Relaxed structures: CuPd(110) on Y2SiO5(−111) (X2 oxyorthosilicate structure)

The metal film is strained to fit the substrate, and the learned potential PET-MAD placed it. DFT then relaxed the substrate's upper half and the film's two nearest planes, with the rest of the film rigid.

The interface (24 Cu, 40 O, 24 Pd, 8 Si and 16 Y atoms), relaxed in r2SCAN+rVV10:
112
Lattice="0.0849 7.9403 0 -9.5375 0 0 0 0 29.8544" pbc="T T F"
O -7.999 5.93 5.5
O -3.49 0.671 5.676
Y -0.515 5.414 5.823
Y -7.879 0.114 6.346
O -2.186 4.026 6.317
O -5.55 6.91 6.27
Si -4.835 0.364 6.511
O -6.074 1.439 6.547
O -0.557 7.296 6.732
O -9.173 1.95 7.126
Y -6.557 5.156 7.059
Y -1.949 1.122 7.151
O -4.619 4.204 7.642
O -9.205 4.611 7.642
Si -2.986 4.218 7.715
O -4.214 0.438 8.06
Si -8.74 3.123 8.179
O -7.638 6.921 8.176
O -7.147 3.366 8.405
O -2.463 5.534 8.537
O -2.709 2.829 8.592
Y -5.153 2.339 9.008
Y -0.366 6.321 9.042
O -1.608 0.215 9.237
O -9.395 2.911 9.652
Si -7.025 7.272 9.664
O -6.86 0.904 9.85
Y -3.55 7.168 9.813
O -5.685 6.387 9.869
Y -1.734 2.018 10.497
O -8.217 6.623 10.564
O -3.86 1.212 10.728
O -5.645 3.329 10.963
O -1.196 5.748 11.135
Y -7.755 2.488 11.159
O -2.676 3.589 11.834
O -3.718 6.076 11.835
Y -5.851 5.296 11.914
O -0.129 1.549 12.02
Si -2.4 5.152 12.075
O -7.84 4.27 12.457
Y -4.372 2.192 12.629
Y -9.052 6.083 12.682
O -6.753 1.703 13.031
O -6.939 6.935 13.159
O -2.377 1.246 13.435
Si -0.753 1.352 13.508
O -1.871 5.454 13.602
O -5.126 4.143 13.716
Si -6.469 0.326 13.923
O -4.844 0.369 13.973
O -0.253 7.799 14.032
O -0.211 2.517 14.506
Y -7.586 3.309 14.536
Y -2.887 7.274 14.651
O -8.79 5.171 14.854
O -7.25 0.614 15.314
Si -4.71 4.407 15.304
Y -1.288 4.255 15.505
O -3.363 3.562 15.624
O -4.444 5.977 15.657
Y -8.76 7.087 15.867
O -6.063 3.825 16.007
O -1.452 6.438 16.151
Cu -4.661 6.157 17.768
Pd -6.43 0.15 18.033
Pd -3.161 4.035 18.025
Cu -1.569 6.14 18.032
Pd -3.151 0.244 18.084
Cu -7.984 2.14 18.119
Cu -1.479 2.168 18.149
Pd -6.374 4.121 18.082
Pd -9.45 4.156 18.123
Cu -4.817 2.115 18.191
Pd -9.534 0.172 18.287
Cu -7.869 6.105 18.389
Pd -3.177 6.095 20.048
Cu -4.768 0.217 20.097
Cu -4.729 4.059 20.127
Cu -1.602 4.115 20.104
Pd -6.107 6.114 20.109
Cu -7.901 0.076 20.198
Cu -1.649 0.163 20.2
Pd -6.409 2.139 20.165
Pd -3.14 2.145 20.153
Pd -9.483 2.171 20.19
Cu -7.857 4.212 20.184
Pd -0.056 6.094 20.184
Pd -6.361 0.159 22.205
Pd -3.182 0.159 22.205
Pd -0.003 0.159 22.205
Cu -7.929 2.144 22.205
Cu -4.75 2.144 22.205
Cu -1.571 2.144 22.205
Pd -6.319 4.129 22.205
Pd -3.139 4.129 22.205
Pd 0.04 4.129 22.205
Cu -7.887 6.114 22.205
Cu -4.708 6.114 22.205
Cu -1.528 6.114 22.205
Cu -7.951 0.159 24.302
Cu -4.771 0.159 24.302
Cu -1.592 0.159 24.302
Pd -6.34 2.144 24.302
Pd -3.161 2.144 24.302
Pd 0.019 2.144 24.302
Cu -7.908 4.129 24.302
Cu -4.729 4.129 24.302
Cu -1.55 4.129 24.302
Pd -6.297 6.114 24.302
Pd -3.118 6.114 24.302
Pd 0.061 6.114 24.302

The substrate's slab alone (40 O, 8 Si and 16 Y atoms), relaxed in r2SCAN+rVV10:
64
Lattice="0.0849 7.9403 0 -9.5375 0 0 0 0 29.8544" pbc="T T F"
O -7.999 5.93 5.5
O -3.49 0.671 5.676
Y -0.515 5.414 5.823
Y -7.879 0.114 6.346
O -2.186 4.026 6.317
O -5.55 6.91 6.27
Si -4.835 0.364 6.511
O -6.074 1.439 6.547
O -0.557 7.296 6.732
O -9.173 1.95 7.126
Y -6.557 5.156 7.059
Y -1.949 1.122 7.151
O -4.619 4.204 7.642
O -9.205 4.611 7.642
Si -2.986 4.218 7.715
O -4.214 0.438 8.06
Si -8.74 3.123 8.179
O -7.638 6.921 8.176
O -7.147 3.366 8.405
O -2.463 5.534 8.537
O -2.709 2.829 8.592
Y -5.153 2.339 9.008
Y -0.366 6.321 9.042
O -1.608 0.215 9.237
O -9.395 2.911 9.652
Si -7.025 7.272 9.664
O -6.86 0.904 9.85
Y -3.55 7.168 9.813
O -5.685 6.387 9.869
Y -1.734 2.018 10.497
O -8.217 6.623 10.564
O -3.86 1.212 10.728
O -5.663 3.31 10.955
O -1.204 5.733 11.054
Y -7.746 2.47 11.176
O -3.724 6.05 11.825
O -2.669 3.578 11.857
Y -5.872 5.274 11.891
O -0.096 1.584 12.039
Si -2.392 5.146 12.003
O -7.893 4.273 12.459
Y -9.06 6.092 12.638
Y -4.352 2.152 12.701
O -6.778 1.659 13.092
O -6.968 6.894 13.172
O -2.35 1.119 13.27
Si -0.756 1.363 13.505
O -1.756 5.511 13.479
O -5.298 4.053 13.631
Si -6.519 0.275 13.98
O -0.213 7.811 14.038
O -4.886 0.275 14.058
Y -7.553 3.36 14.539
O -0.333 2.531 14.566
Y -2.853 7.269 14.61
O -8.865 5.122 14.959
O -3.432 3.04 15.121
Si -4.666 4.121 15.174
Y -1.621 4.372 15.322
O -7.326 0.487 15.371
O -3.85 5.508 15.404
Y -8.901 7.012 15.854
O -6.008 3.819 16.015
O -1.418 6.498 16.172

The strained film alone (24 Cu and 24 Pd atoms), relaxed in r2SCAN+rVV10:
48
Lattice="0.0849 7.9403 0 -9.5375 0 0 0 0 29.8544" pbc="T T F"
Pd -6.381 0.523 18.573
Pd -3.202 0.523 18.573
Pd -0.023 0.523 18.573
Pd -6.339 4.493 18.573
Pd -3.159 4.493 18.573
Pd 0.02 4.493 18.573
Cu -7.949 2.509 18.653
Cu -4.77 2.509 18.653
Cu -1.591 2.509 18.653
Cu -7.907 6.479 18.653
Cu -4.727 6.479 18.653
Cu -1.548 6.479 18.653
Cu -7.97 0.523 20.629
Cu -4.791 0.523 20.629
Cu -1.611 0.523 20.629
Cu -7.927 4.493 20.629
Cu -4.748 4.493 20.629
Cu -1.569 4.493 20.629
Pd -6.359 2.507 20.658
Pd -3.18 2.507 20.658
Pd -0.001 2.507 20.658
Pd -6.317 6.478 20.658
Pd -3.138 6.478 20.658
Pd 0.042 6.478 20.658
Pd -6.379 0.523 22.704
Pd -3.2 0.523 22.704
Pd -0.021 0.523 22.704
Cu -7.947 2.508 22.704
Cu -4.768 2.508 22.704
Cu -1.589 2.508 22.704
Pd -6.336 4.493 22.704
Pd -3.157 4.493 22.704
Pd 0.022 4.493 22.704
Cu -7.905 6.478 22.704
Cu -4.726 6.478 22.704
Cu -1.546 6.478 22.704
Cu -7.968 0.523 24.801
Cu -4.789 0.523 24.801
Cu -1.61 0.523 24.801
Pd -6.358 2.508 24.801
Pd -3.179 2.508 24.801
Pd 0.001 2.508 24.801
Cu -7.926 4.493 24.801
Cu -4.747 4.493 24.801
Cu -1.568 4.493 24.801
Pd -6.315 6.478 24.801
Pd -3.136 6.478 24.801
Pd 0.043 6.478 24.801
